Relaxed structures from a DFT study of interstitial Rh in SiC (P63mc)

They can include metastable forms and reference structures, such as a clean host or a free molecule. Learned potentials proposed many of the starting structures, and made any amorphous part.

A periodic cell (C200RhSi200, net moment 1 μB), relaxed in DD-r2SCAN (15.1% exact exchange):
401
Lattice="15.3472 0 0 -7.6736 13.291 0 0 0 20.0951" pbc="T T T"
Si 6.152 0 0.003
Si -0.008 5.33 0
Si 3.074 5.331 0.001
Si -1.535 7.975 0
Si 1.534 7.978 0
Si 4.603 7.977 -0.001
Si 7.672 7.981 0
Si -6.139 10.646 0.005
Si -3.059 10.624 0.005
Si 0.002 10.633 0.002
Si 3.066 10.635 0.001
Si 6.128 10.627 0.002
Rh 1.423 0.649 1.449
C 14.914 0.113 1.789
C 9.198 0.003 1.882
C 12.198 0.004 1.882
C 4.632 2.678 1.88
C 7.675 2.663 1.882
C 10.726 2.667 1.88
C 13.753 2.714 1.873
C 1.543 2.788 1.88
C -0.008 5.337 1.886
C 3.079 5.34 1.886
C 6.143 5.324 1.883
C 9.204 5.319 1.882
C 12.265 5.33 1.881
C -1.53 7.969 1.885
C 1.537 7.976 1.886
C 4.605 7.974 1.884
C 7.673 7.974 1.887
C 10.752 7.954 1.883
C -3.042 10.603 1.893
C 0.009 10.629 1.888
C 3.066 10.63 1.887
C 6.128 10.613 1.89
C 9.235 10.561 1.897
C -4.375 13.256 1.908
C -1.487 13.286 1.888
Si 6.155 1.768 2.514
Si 9.203 1.774 2.511
Si 12.25 1.777 2.51
Si 4.61 4.446 2.512
Si 7.673 4.433 2.511
Si 10.737 4.435 2.51
Si -1.552 4.463 2.511
Si 1.538 4.477 2.522
Si -3.065 7.084 2.514
Si 0.001 7.095 2.514
Si 3.075 7.098 2.515
Si 6.14 7.09 2.513
Si 9.208 7.086 2.514
Si -4.57 9.7 2.523
Si -1.516 9.729 2.517
Si 1.538 9.743 2.515
Si 4.597 9.735 2.516
Si 7.67 9.737 2.529
Si -2.972 12.366 2.541
Si 0.02 12.401 2.517
Si 3.034 12.404 2.514
Si 6.02 12.373 2.532
Si 3.143 1.812 2.573
Si -0.11 1.864 2.582
Si -5.884 12.215 2.65
C -0.013 1.779 4.434
C 3.079 1.772 4.434
C 6.142 1.768 4.408
C 9.208 1.77 4.403
C 12.275 1.77 4.404
C -1.535 4.432 4.406
C 1.536 4.443 4.411
C 4.606 4.43 4.406
C 7.674 4.429 4.403
C 10.743 4.429 4.403
C -3.065 7.084 4.406
C 0.003 7.089 4.406
C 3.072 7.09 4.406
C 6.14 7.087 4.405
C 9.211 7.086 4.405
C -4.591 9.733 4.415
C -1.524 9.738 4.408
C 1.538 9.743 4.405
C 4.603 9.741 4.407
C 7.677 9.742 4.418
C -3.035 12.388 4.427
C 0.011 12.4 4.408
C 3.065 12.401 4.406
C 6.122 12.388 4.414
C -6.108 12.362 4.467
Si 9.211 -0.001 5.029
Si 1.534 2.667 5.028
Si 4.616 2.662 5.04
Si 7.676 2.658 5.026
Si 10.741 2.657 5.024
Si 13.799 2.663 5.043
Si -3.069 5.314 5.027
Si 0 5.319 5.029
Si 3.072 5.32 5.029
Si 6.141 5.316 5.026
Si 9.209 5.314 5.025
Si -4.598 7.963 5.032
Si -1.53 7.969 5.029
Si 1.537 7.973 5.027
Si 4.605 7.972 5.028
Si 7.675 7.968 5.03
Si -3.053 10.62 5.04
Si 0.007 10.629 5.029
Si 3.07 10.63 5.027
Si 6.135 10.623 5.036
Si -4.572 13.282 5.047
Si -1.517 13.287 5.038
Si 4.597 13.288 5.031
Si 7.671 13.277 5.008
Si 9.219 10.596 5.068
C 6.147 0 6.919
C 9.211 0 6.912
C 12.277 -0.001 6.912
C 1.536 2.658 6.911
C 4.61 2.658 6.918
C 7.676 2.657 6.91
C 10.743 2.657 6.909
C 13.808 2.659 6.919
C -3.069 5.314 6.911
C 0 5.315 6.912
C 3.072 5.316 6.912
C 6.141 5.315 6.91
C 9.209 5.314 6.91
C -4.602 7.968 6.915
C -1.533 7.971 6.912
C 1.536 7.973 6.91
C 4.606 7.972 6.911
C 7.675 7.969 6.914
C -3.064 10.625 6.92
C 0.003 10.63 6.912
C 3.071 10.631 6.911
C 6.14 10.627 6.916
C 9.213 10.616 6.935
C -7.67 13.283 6.9
C -4.593 13.287 6.922
Si 1.537 0.883 7.534
Si 4.613 0.886 7.546
Si 7.679 0.887 7.543
Si 10.744 0.886 7.54
Si 13.815 0.882 7.535
Si 0 3.544 7.539
Si 3.071 3.544 7.54
Si 6.143 3.545 7.542
Si 9.209 3.543 7.538
Si 12.275 3.544 7.543
Si -1.534 6.2 7.54
Si 1.536 6.201 7.538
Si 4.606 6.201 7.539
Si 7.675 6.199 7.54
Si 10.744 6.197 7.541
Si -3.067 8.854 7.544
Si 0.002 8.858 7.539
Si 3.071 8.859 7.538
Si 6.14 8.856 7.542
Si -4.598 11.512 7.548
Si -1.53 11.516 7.543
Si 1.537 11.518 7.539
Si 4.605 11.516 7.539
Si 7.675 11.514 7.541
Si 9.21 8.847 7.552
C 1.535 0.884 9.424
C 4.607 0.886 9.432
C 7.676 0.887 9.43
C 10.743 0.886 9.428
C 13.814 0.884 9.424
C 0 3.544 9.427
C 3.071 3.544 9.427
C 6.141 3.545 9.43
C 9.209 3.544 9.427
C 12.276 3.544 9.429
C -1.535 6.201 9.428
C 1.535 6.202 9.427
C 4.606 6.202 9.428
C 7.674 6.2 9.429
C 10.743 6.2 9.429
C -3.069 8.857 9.431
C 0.001 8.859 9.428
C 3.07 8.859 9.427
C 6.14 8.858 9.429
C 9.209 8.854 9.436
C -4.602 11.516 9.433
C -1.533 11.518 9.43
C 1.536 11.518 9.428
C 4.604 11.517 9.427
C 7.674 11.517 9.428
Si 3.071 -0.001 10.047
Si 6.142 0 10.049
Si 9.209 0 10.048
Si 12.278 -0.001 10.045
Si -1.535 2.657 10.045
Si 1.535 2.657 10.044
Si 4.606 2.659 10.049
Si 7.675 2.659 10.05
Si 10.742 2.658 10.048
Si -3.07 5.316 10.049
Si 0 5.316 10.046
Si 3.07 5.316 10.046
Si 6.14 5.316 10.049
Si 9.208 5.315 10.049
Si -1.534 7.973 10.049
Si 1.535 7.974 10.047
Si 4.605 7.973 10.048
Si -6.138 10.63 10.049
Si 0.002 10.632 10.049
Si 3.07 10.632 10.047
Si 6.139 10.631 10.047
Si -7.673 13.29 10.045
Si -4.603 7.971 10.052
Si 7.673 7.971 10.052
Si -3.067 10.63 10.05
C -0.001 0 11.926
C 3.07 0 11.928
C 6.14 0 11.93
C 9.207 0.001 11.93
C 12.276 0 11.927
C -1.536 2.659 11.927
C 1.534 2.659 11.926
C 4.605 2.66 11.93
C 7.673 2.659 11.932
C 10.741 2.659 11.93
C -3.071 5.318 11.931
C -0.001 5.318 11.927
C 3.07 5.318 11.928
C 6.139 5.318 11.932
C 9.207 5.317 11.932
C -4.604 7.974 11.934
C -1.535 7.975 11.932
C 1.535 7.975 11.93
C 4.604 7.975 11.931
C 7.673 7.974 11.934
C -6.139 10.632 11.931
C -3.069 10.632 11.931
C 0 10.633 11.931
C 3.068 10.632 11.929
C 6.138 10.632 11.929
Si -0.001 1.773 12.552
Si 3.069 1.773 12.554
Si 6.139 1.773 12.558
Si 9.207 1.773 12.559
Si 12.276 1.773 12.554
Si -1.536 4.433 12.554
Si 1.534 4.433 12.552
Si 4.604 4.432 12.558
Si 7.673 4.431 12.56
Si 10.742 4.431 12.559
Si -3.07 7.089 12.56
Si 0 7.09 12.558
Si 3.069 7.09 12.558
Si 6.138 7.089 12.561
Si 9.208 7.089 12.561
Si -4.604 9.747 12.559
Si -1.534 9.747 12.559
Si 1.534 9.747 12.559
Si 4.602 9.747 12.557
Si 7.672 9.747 12.558
Si -6.14 12.405 12.554
Si -3.068 12.404 12.555
Si 0 12.405 12.558
Si 3.067 12.404 12.555
Si 6.136 12.404 12.552
C -0.003 1.775 14.438
C 3.069 1.775 14.441
C 6.138 1.773 14.446
C 9.206 1.773 14.447
C 12.274 1.774 14.441
C -1.537 4.437 14.441
C 1.533 4.438 14.438
C 4.603 4.434 14.446
C 7.672 4.432 14.449
C 10.741 4.433 14.448
C -3.071 7.092 14.449
C -0.001 7.093 14.446
C 3.068 7.092 14.447
C 6.137 7.091 14.45
C -4.605 9.748 14.447
C -1.535 9.748 14.448
C 1.533 9.748 14.448
C 4.6 9.747 14.446
C 7.671 9.748 14.446
C -6.141 12.406 14.441
C -3.067 12.404 14.441
C -0.001 12.405 14.446
C 3.064 12.404 14.442
C 6.132 12.404 14.438
C 9.207 7.091 14.45
Si 3.072 -0.001 15.055
Si 6.139 0 15.064
Si 9.205 0.001 15.067
Si 12.27 -0.001 15.057
Si 15.34 0 15.053
Si -1.538 2.665 15.054
Si 1.532 2.667 15.052
Si 4.603 2.661 15.061
Si 7.672 2.66 15.068
Si 10.74 2.66 15.066
Si -3.071 5.32 15.067
Si -0.002 5.322 15.063
Si 3.067 5.321 15.064
Si 6.137 5.319 15.069
Si 9.206 5.319 15.07
Si -4.606 7.977 15.07
Si -1.536 7.977 15.069
Si 1.533 7.977 15.069
Si 4.602 7.977 15.069
Si 7.672 7.977 15.07
Si -6.14 10.634 15.062
Si -3.069 10.634 15.066
Si -0.001 10.634 15.069
Si 3.067 10.634 15.068
Si 6.134 10.634 15.063
C 6.139 0.001 16.947
C 9.203 0.001 16.95
C 12.263 0 16.935
C 15.333 0 16.93
C -1.543 2.671 16.931
C 1.531 2.673 16.927
C 4.605 2.664 16.942
C 10.738 2.662 16.949
C -3.073 5.323 16.95
C -0.003 5.324 16.946
C 3.068 5.324 16.947
C -3.068 10.633 16.949
C 6.131 10.633 16.944
C 9.206 10.634 16.944
C -4.6 13.289 16.932
C 7.671 2.661 16.951
C 6.137 5.321 16.953
C 9.205 5.32 16.953
C -4.607 7.979 16.954
C -1.536 7.978 16.953
C 1.533 7.978 16.954
C 4.601 7.978 16.953
C 7.671 7.979 16.954
C -0.002 10.635 16.954
C 3.066 10.635 16.953
Si 1.532 0.894 17.527
Si 13.79 0.901 17.542
Si 4.608 0.893 17.564
Si 7.671 0.889 17.579
Si 10.735 0.89 17.575
Si 6.137 3.549 17.579
Si 9.204 3.548 17.58
Si -0.008 3.551 17.563
Si 3.071 3.551 17.565
Si 12.271 3.551 17.574
Si -1.538 6.207 17.579
Si 1.532 6.206 17.58
Si 4.602 6.207 17.58
Si 7.671 6.207 17.582
Si 10.739 6.207 17.58
Si -3.07 8.863 17.582
Si -0.001 8.863 17.583
Si 3.067 8.864 17.583
Si 6.135 8.863 17.581
Si 9.206 8.865 17.584
Si -4.605 11.516 17.567
Si -1.536 11.521 17.581
Si 1.532 11.521 17.582
Si 4.6 11.523 17.577
Si 7.668 11.514 17.561
C 1.538 0.929 19.352
C 13.752 0.915 19.413
C 7.658 11.494 19.45
C 4.63 0.898 19.453
C 7.674 0.891 19.468
C 10.725 0.893 19.464
C -0.021 3.565 19.453
C 3.086 3.567 19.454
C 6.139 3.551 19.47
C 9.202 3.551 19.469
C 12.265 3.556 19.464
C -1.541 6.209 19.47
C 1.533 6.207 19.472
C 4.606 6.21 19.471
C 7.672 6.209 19.472
C 10.737 6.208 19.469
C -3.068 8.859 19.473
C -0.001 8.862 19.474
C 3.068 8.864 19.474
C 6.134 8.86 19.472
C 9.207 8.87 19.476
C -4.595 11.5 19.458
C -1.533 11.52 19.475
C 1.533 11.522 19.473
C 4.599 11.523 19.472
Si 1.534 2.728 20.038
Si -4.54 13.26 20.032
Si 7.565 13.262 19.984
Si 9.202 0.004 20.092
Si 12.25 0.007 20.09
Si 4.606 2.665 20.089
Si 7.672 2.662 20.092
Si 10.734 2.664 20.089
Si 13.797 2.671 20.081
Si 6.139 5.322 20.093
Si 9.204 5.321 20.092
Si 12.271 5.324 20.091
Si -4.606 7.976 20.092

A periodic cell (C200RhSi200, charge -1), relaxed in DD-r2SCAN (15.1% exact exchange):
401
Lattice="15.3472 0 0 -7.6736 13.291 0 0 0 20.0951" pbc="T T T"
Si 6.15 -0.001 0.007
Si 9.208 0.001 0.001
Si 12.265 -0.001 0.007
Si -1.53 2.655 -0.001
Si 4.598 2.655 -0.001
Si 7.673 2.658 -0.001
Si 10.743 2.658 -0.001
Si -3.07 5.316 -0.001
Si -0.005 5.328 0.007
Si 3.073 5.328 0.007
Si 6.138 5.316 -0.001
Si 9.208 5.317 -0.001
Si -4.605 7.975 -0.001
Si -1.536 7.974 0.001
Si 1.534 7.976 0.003
Si 4.604 7.974 0.001
Si 7.673 7.975 -0.001
Si -6.139 10.64 -0.001
Si -3.063 10.624 0.007
Si 0 10.633 0.003
Si 3.068 10.633 0.003
Si 6.131 10.624 0.007
Rh 1.534 0.887 1.276
C 9.208 0 1.885
C 4.637 2.678 1.881
C 7.68 2.66 1.884
C 10.736 2.66 1.884
C 13.778 2.678 1.881
C 6.143 5.322 1.884
C 9.208 5.317 1.884
C 12.273 5.322 1.884
C -0.013 5.353 1.891
C 3.081 5.353 1.891
C -1.535 7.975 1.885
C 1.534 7.981 1.888
C 4.603 7.975 1.885
C 7.671 7.969 1.884
C 10.745 7.969 1.884
C -3.045 10.604 1.891
C 0.004 10.63 1.888
C 3.064 10.63 1.888
C 6.113 10.604 1.891
C 9.208 10.594 1.881
C -1.498 13.284 1.891
C 4.566 13.284 1.891
C 1.534 2.85 1.958
C -4.439 13.196 1.958
C 7.508 13.196 1.957
Si 6.151 1.766 2.513
Si 9.208 1.772 2.511
Si 12.264 1.766 2.513
Si -1.536 4.445 2.513
Si 4.605 4.445 2.513
Si 7.673 4.431 2.51
Si 10.742 4.431 2.51
Si 1.534 4.502 2.539
Si -3.07 7.089 2.511
Si -0.007 7.103 2.516
Si 3.075 7.103 2.515
Si 6.138 7.089 2.511
Si 9.208 7.088 2.51
Si -4.593 9.739 2.513
Si -1.526 9.735 2.515
Si 1.534 9.747 2.515
Si 4.595 9.735 2.515
Si 7.661 9.739 2.513
Si -3.009 12.37 2.538
Si 0.015 12.404 2.515
Si 3.054 12.404 2.515
Si 6.077 12.37 2.538
Si -0.076 1.816 2.577
Si 3.144 1.816 2.577
Si -6.139 12.319 2.577
C -0.01 1.778 4.442
C 3.079 1.778 4.442
C 6.141 1.77 4.408
C 9.208 1.772 4.405
C 12.275 1.77 4.408
C -1.534 4.434 4.408
C 4.603 4.434 4.408
C 7.673 4.431 4.403
C 10.742 4.431 4.403
C 1.534 4.466 4.43
C -3.069 7.089 4.405
C -0.002 7.096 4.409
C 3.071 7.096 4.409
C 6.138 7.089 4.405
C 9.208 7.089 4.403
C -4.602 9.746 4.408
C -1.53 9.742 4.409
C 1.534 9.747 4.407
C 4.598 9.742 4.409
C 7.67 9.746 4.408
C -6.139 12.394 4.442
C -3.04 12.388 4.43
C 0.007 12.403 4.409
C 3.062 12.403 4.409
C 6.108 12.388 4.429
Si 9.208 0 5.027
Si 1.534 2.676 5.021
Si 4.611 2.663 5.039
Si 7.673 2.658 5.024
Si 10.742 2.658 5.024
Si 13.805 2.663 5.039
Si -3.07 5.317 5.024
Si -0.002 5.327 5.034
Si 3.07 5.327 5.034
Si 6.138 5.317 5.024
Si 9.208 5.317 5.022
Si -4.604 7.975 5.024
Si -1.534 7.975 5.027
Si 1.534 7.977 5.026
Si 4.603 7.976 5.027
Si 7.672 7.975 5.024
Si -3.062 10.627 5.034
Si 0.001 10.632 5.026
Si 3.067 10.632 5.026
Si 6.13 10.627 5.034
Si 9.208 10.625 5.039
Si -4.589 13.283 5.021
Si -1.526 13.287 5.034
Si 4.594 13.287 5.034
Si 7.658 13.283 5.021
C 6.144 0.002 6.918
C 9.208 0.002 6.913
C 12.271 0.002 6.918
C 1.534 2.664 6.912
C 4.609 2.662 6.92
C 7.674 2.66 6.91
C 10.741 2.66 6.91
C 13.806 2.662 6.92
C -0.005 5.321 6.918
C 3.073 5.321 6.918
C 6.14 5.317 6.91
C 9.208 5.317 6.908
C 12.276 5.317 6.91
C -1.536 7.974 6.913
C 1.534 7.976 6.912
C 4.605 7.974 6.913
C 7.673 7.973 6.91
C 10.742 7.973 6.91
C -3.069 10.627 6.918
C 0 10.633 6.912
C 3.068 10.633 6.912
C 6.137 10.627 6.918
C 9.208 10.627 6.92
C -4.6 13.289 6.912
C 7.668 13.289 6.912
Si 1.534 0.886 7.53
Si 4.605 0.886 7.539
Si 7.675 0.888 7.541
Si 10.741 0.888 7.541
Si 13.81 0.886 7.539
Si -0.001 3.546 7.539
Si 3.069 3.546 7.539
Si 6.142 3.547 7.541
Si 9.208 3.545 7.537
Si 12.274 3.547 7.541
Si -1.538 6.204 7.541
Si 1.534 6.204 7.539
Si 4.606 6.204 7.541
Si 7.674 6.202 7.537
Si 10.742 6.202 7.537
Si -3.071 8.859 7.541
Si -0.001 8.861 7.538
Si 3.069 8.861 7.538
Si 6.139 8.859 7.541
Si 9.208 8.857 7.541
Si -4.604 11.518 7.539
Si -1.534 11.519 7.539
Si 1.534 11.52 7.538
Si 4.603 11.519 7.539
Si 7.672 11.518 7.539
C 1.534 0.887 9.423
C 4.605 0.887 9.428
C 7.675 0.888 9.43
C 10.741 0.889 9.43
C 13.81 0.887 9.428
C -0.002 3.546 9.428
C 3.07 3.546 9.428
C 6.141 3.546 9.43
C 9.208 3.546 9.427
C 12.274 3.546 9.43
C -1.538 6.203 9.43
C 1.534 6.204 9.429
C 4.606 6.203 9.43
C 7.674 6.202 9.427
C 10.742 6.202 9.427
C -3.071 8.858 9.43
C -0.001 8.861 9.428
C 3.069 8.861 9.428
C 6.139 8.858 9.429
C 9.208 8.858 9.43
C -4.604 11.518 9.428
C -1.534 11.519 9.429
C 1.534 11.52 9.428
C 4.603 11.519 9.429
C 7.673 11.518 9.428
Si 0 0 10.043
Si 3.069 0 10.043
Si 6.14 0.001 10.046
Si 9.208 0.001 10.049
Si 12.276 0.001 10.046
Si -1.537 2.66 10.046
Si 1.534 2.659 10.043
Si 4.605 2.66 10.046
Si 7.674 2.66 10.049
Si 10.741 2.66 10.049
Si -0.002 5.318 10.046
Si 3.07 5.318 10.046
Si 6.14 5.317 10.049
Si 9.208 5.317 10.048
Si 12.276 5.317 10.049
Si -1.536 7.974 10.049
Si 1.534 7.975 10.048
Si 4.604 7.974 10.049
Si 7.673 7.973 10.049
Si 10.742 7.973 10.049
Si -6.139 10.631 10.046
Si -3.07 10.632 10.046
Si 0 10.633 10.048
Si 3.069 10.633 10.048
Si 6.138 10.632 10.046
C 3.07 0 11.924
C 6.141 0.001 11.927
C 9.208 0.001 11.931
C 12.275 0.001 11.927
C 15.345 0 11.924
C 1.534 2.66 11.924
C 4.606 2.66 11.927
C 7.674 2.659 11.932
C 10.741 2.659 11.932
C 13.81 2.66 11.927
C -3.071 5.317 11.932
C -0.002 5.319 11.927
C 3.07 5.319 11.927
C 6.14 5.317 11.932
C 9.208 5.317 11.932
C -4.605 7.974 11.932
C -1.535 7.975 11.931
C 1.534 7.976 11.931
C 4.604 7.975 11.931
C 7.673 7.974 11.932
C -3.069 10.631 11.927
C 0 10.633 11.931
C 3.068 10.633 11.931
C 6.137 10.631 11.927
C 9.208 10.631 11.927
Si -0.002 1.773 12.551
Si 3.07 1.773 12.551
Si 6.139 1.772 12.557
Si 9.208 1.772 12.561
Si 12.276 1.772 12.557
Si -1.536 4.432 12.557
Si 1.534 4.434 12.551
Si 4.604 4.432 12.557
Si 7.673 4.431 12.561
Si 10.742 4.431 12.561
Si -3.07 7.089 12.561
Si 0 7.09 12.559
Si 3.069 7.09 12.559
Si 6.138 7.089 12.561
Si 9.208 7.089 12.561
Si -4.604 9.746 12.557
Si -1.534 9.747 12.559
Si 1.534 9.747 12.56
Si 4.603 9.747 12.559
Si 7.672 9.746 12.557
Si -6.139 12.404 12.551
Si -3.067 12.404 12.551
Si 0 12.405 12.559
Si 3.068 12.405 12.559
Si 6.135 12.404 12.551
C -0.002 1.774 14.434
C 3.071 1.774 14.434
C 6.14 1.772 14.445
C 9.208 1.772 14.449
C 12.276 1.772 14.445
C -1.535 4.433 14.445
C 1.534 4.44 14.433
C 4.604 4.433 14.445
C 7.673 4.431 14.45
C 10.742 4.431 14.45
C -3.07 7.089 14.449
C 0 7.092 14.446
C 3.069 7.092 14.446
C 6.138 7.089 14.449
C 9.208 7.089 14.45
C -4.603 9.746 14.445
C -1.533 9.746 14.446
C 1.534 9.747 14.449
C 4.601 9.746 14.446
C 7.671 9.746 14.445
C -6.139 12.403 14.434
C -3.062 12.401 14.433
C 0.002 12.404 14.446
C 3.067 12.404 14.446
C 6.131 12.401 14.433
Si 1.534 2.668 15.047
Si -4.597 13.287 15.047
Si 7.665 13.287 15.047
Si 9.208 -0.001 15.071
Si -1.535 2.658 15.062
Si 4.603 2.658 15.062
Si 7.673 2.658 15.071
Si 10.743 2.658 15.071
Si -3.069 5.317 15.071
Si 0 5.32 15.065
Si 3.068 5.32 15.065
Si 6.137 5.317 15.071
Si 9.208 5.317 15.072
Si -4.604 7.976 15.071
Si -1.534 7.976 15.071
Si 1.534 7.976 15.071
Si 4.603 7.976 15.071
Si 7.673 7.976 15.071
Si -6.139 10.633 15.062
Si -3.067 10.633 15.065
Si 0 10.633 15.071
Si 3.068 10.633 15.071
Si 6.135 10.633 15.065
Si -1.533 13.289 15.065
Si 4.601 13.289 15.065
C 1.534 2.674 16.911
C 4.606 2.66 16.94
C 13.809 2.66 16.94
C -0.001 5.322 16.945
C 3.069 5.322 16.945
C -3.066 10.631 16.945
C 6.134 10.631 16.945
C 9.208 10.63 16.94
C -4.592 13.284 16.911
C -1.531 13.289 16.945
C 4.599 13.289 16.946
C 7.66 13.284 16.911
C 9.208 -0.001 16.953
C 7.673 2.658 16.953
C 10.742 2.658 16.953
C -3.07 5.317 16.953
C 6.138 5.317 16.953
C 9.208 5.317 16.954
C -4.604 7.975 16.953
C -1.534 7.976 16.953
C 1.534 7.976 16.954
C 4.603 7.976 16.953
C 7.673 7.975 16.953
C 0 10.633 16.954
C 3.068 10.633 16.954
Si 1.534 0.886 17.505
Si 4.606 0.887 17.565
Si 7.673 0.885 17.583
Si 10.742 0.885 17.583
Si 13.81 0.887 17.565
Si -0.002 3.546 17.565
Si 3.071 3.546 17.565
Si 6.137 3.544 17.583
Si 9.208 3.544 17.584
Si 12.278 3.544 17.583
Si -1.534 6.204 17.583
Si 1.534 6.202 17.583
Si 4.603 6.204 17.583
Si 7.673 6.203 17.584
Si 10.743 6.203 17.584
Si -3.069 8.862 17.583
Si 0 8.861 17.585
Si 3.069 8.861 17.585
Si 6.137 8.862 17.583
Si 9.208 8.862 17.583
Si -4.604 11.517 17.565
Si -1.536 11.52 17.583
Si 1.534 11.519 17.585
Si 4.604 11.52 17.583
Si 7.673 11.517 17.565
C 1.534 0.886 19.275
C 4.635 0.891 19.451
C 7.679 0.886 19.472
C 10.736 0.886 19.472
C 13.78 0.891 19.451
C 6.138 3.545 19.472
C 9.208 3.545 19.472
C 12.277 3.545 19.472
C -0.021 3.57 19.451
C 3.089 3.57 19.451
C -1.538 6.208 19.472
C 1.534 6.206 19.474
C 4.606 6.208 19.472
C 7.674 6.202 19.472
C 10.742 6.202 19.472
C -3.067 8.856 19.472
C 0 8.861 19.475
C 3.069 8.861 19.475
C 6.135 8.856 19.472
C 9.208 8.861 19.472
C -4.593 11.489 19.451
C -1.532 11.518 19.474
C 1.534 11.519 19.475
C 4.601 11.518 19.474
C 7.661 11.489 19.451
Si 1.534 2.737 20.036
Si -4.537 13.252 20.035
Si 7.605 13.252 20.035
